Relaxed surfaces of ScLiAl2 (Fm-3m)

Miller indices refer to the conventional cell with roughly a = 6.3 Å. A slab's termination, or an adsorbate's site, needn't be the most stable one. Unless it was free, the lattice is the bulk crystal's, which may come from another functional.

A (110) slab (14 Al, 7 Li and 7 Sc atoms), relaxed in r2SCAN+rVV10:
28
Lattice="4.6389 0 0 0 6.5604 0 0 0 28.8166" pbc="T T F"
Li 0 3.28 6.869
Sc 0 0 7.146
Al 2.319 1.812 7.629
Al 2.319 4.748 7.629
Al 0 1.821 9.325
Al 0 4.74 9.325
Li 2.319 0 9.721
Sc 2.319 3.28 10.209
Sc 0 0 11.72
Li 0 3.28 12.182
Al 2.319 1.446 12.313
Al 2.319 5.114 12.313
Li 2.319 0 14.408
Al 0 1.401 14.408
Sc 2.319 3.28 14.408
Al 0 5.159 14.408
Al 2.319 1.446 16.504
Al 2.319 5.114 16.504
Li 0 3.28 16.635
Sc 0 0 17.097
Sc 2.319 3.28 18.607
Li 2.319 0 19.095
Al 0 1.821 19.492
Al 0 4.74 19.492
Al 2.319 1.812 21.188
Al 2.319 4.748 21.188
Sc 0 0 21.671
Li 0 3.28 21.947

A (210) slab (28 Al, 14 Li and 14 Sc atoms), relaxed in r2SCAN+rVV10:
56
Lattice="6.5604 0 0 0 14.6694 0 0 0 25.1686" pbc="T T F"
Sc 0 4.412 7.542
Li 3.28 3.998 7.618
Al 1.35 2.057 8.384
Al 5.21 2.057 8.384
Sc 3.28 7.195 8.358
Al 1.904 9.7 8.463
Al 4.656 9.7 8.463
Li 0 7.503 8.684
Sc 0 14.101 8.823
Li 3.28 14.663 8.856
Al 1.637 5.287 9.644
Al 4.923 5.287 9.644
Al 1.937 12.147 9.681
Al 4.623 12.147 9.681
Sc 3.28 3.011 10.448
Li 0 3.212 10.425
Sc 0 10.262 10.512
Li 3.28 10.146 10.664
Al 1.855 7.989 10.8
Al 4.706 7.989 10.8
Al 1.441 0.891 10.857
Al 5.119 0.891 10.857
Li 0 13.163 11.847
Sc 3.28 13.483 11.817
Li 3.28 5.821 11.932
Sc 0 6.076 11.876
Al 1.468 3.667 12.584
Al 5.092 3.667 12.584
Al 1.866 11.002 12.584
Al 4.694 11.002 12.584
Li 3.28 1.513 13.236
Sc 0 1.259 13.293
Li 0 8.841 13.322
Sc 3.28 8.521 13.352
Al 1.441 6.444 14.311
Al 5.119 6.444 14.311
Al 1.855 14.015 14.369
Al 4.706 14.015 14.369
Li 3.28 11.858 14.504
Li 0 4.122 14.744
Sc 3.28 4.323 14.721
Sc 0 11.743 14.657
Al 1.637 2.048 15.525
Al 4.923 2.048 15.525
Al 1.937 9.857 15.488
Al 4.623 9.857 15.488
Li 3.28 7.341 16.313
Sc 0 7.903 16.345
Li 0 14.501 16.484
Al 1.904 12.304 16.706
Al 4.656 12.304 16.706
Sc 3.28 0.14 16.811
Al 1.35 5.278 16.785
Al 5.21 5.278 16.785
Sc 0 2.922 17.626
Li 3.28 3.337 17.55

A (111) slab (16 Al, 8 Li and 8 Sc atoms), relaxed in r2SCAN+rVV10 with the first 14 atoms held:
32
Lattice="4.6389 0 0 0 8.0348 0 0 0 30.0505" pbc="T T F"
Al 0 0 12.185
Al 2.319 4.017 12.185
Sc 0 2.678 13.131
Sc 2.319 6.696 13.131
Al 2.319 1.339 14.078
Al 0 5.357 14.078
Li 0 0 15.025
Li 2.319 4.017 15.025
Al 0 2.678 15.972
Al 2.319 6.696 15.972
Sc 2.319 1.339 16.919
Sc 0 5.357 16.919
Al 0 0 17.866
Al 2.319 4.017 17.866
Li 0 2.705 7.407
Al 2.319 1.333 8.493
Al 0 5.341 8.574
Sc 0 0.013 9.34
Sc 2.319 4.002 9.325
Al 2.319 6.683 10.129
Al 0 2.689 10.244
Li 2.319 1.331 11.273
Li 0 5.365 11.298
Li 0 2.687 18.778
Li 2.319 6.687 18.753
Al 2.319 1.328 19.806
Al 0 5.369 19.921
Sc 0 0.015 20.725
Sc 2.319 4.004 20.71
Al 2.319 6.711 21.477
Al 0 2.684 21.557
Li 2.319 1.313 22.643

A (311) slab (28 Al, 14 Li and 14 Sc atoms), relaxed in r2SCAN+rVV10:
56
Lattice="4.6389 0 0 0 15.3854 0 0 0 28.7462" pbc="T T F"
Sc 0 0.126 7.614
Al 2.319 5.325 8.236
Al 0 12.752 8.178
Li 0 9.7 8.272
Li 2.319 2 8.576
Al 2.319 14.407 8.927
Al 0 6.771 9.061
Sc 0 4.009 9.257
Sc 2.319 11.466 9.283
Al 2.319 8.532 9.47
Al 0 1.36 10.074
Li 0 14.068 10.495
Li 2.319 6.191 10.671
Al 0 11.406 10.892
Al 2.319 3.573 10.965
Sc 0 8.551 11.268
Sc 2.319 0.703 11.449
Al 2.319 13.194 11.708
Al 0 5.604 11.829
Li 2.319 10.493 12.319
Li 0 2.868 12.43
Al 0 0.058 12.834
Al 2.319 7.688 12.766
Sc 0 12.681 13.428
Sc 2.319 4.953 13.523
Al 0 9.862 13.812
Al 2.319 2.159 13.908
Li 0 6.993 14.373
Li 2.319 14.686 14.373
Al 2.319 11.827 14.838
Al 0 4.124 14.935
Sc 2.319 9.034 15.223
Sc 0 1.306 15.318
Al 0 13.929 15.912
Al 2.319 6.299 15.98
Li 0 11.118 16.317
Li 2.319 3.493 16.427
Al 0 8.382 16.918
Al 2.319 0.793 17.038
Sc 2.319 13.284 17.298
Sc 0 5.435 17.478
Al 2.319 10.413 17.781
Al 0 2.581 17.855
Li 2.319 7.796 18.075
Li 0 15.305 18.252
Al 0 12.626 18.672
Al 2.319 5.455 19.276
Sc 2.319 2.52 19.463
Sc 0 9.978 19.489
Al 0 7.215 19.686
Al 2.319 14.966 19.819
Li 2.319 11.987 20.17
Li 0 4.287 20.474
Al 2.319 8.661 20.51
Al 0 1.235 20.568
Sc 0 13.861 21.132
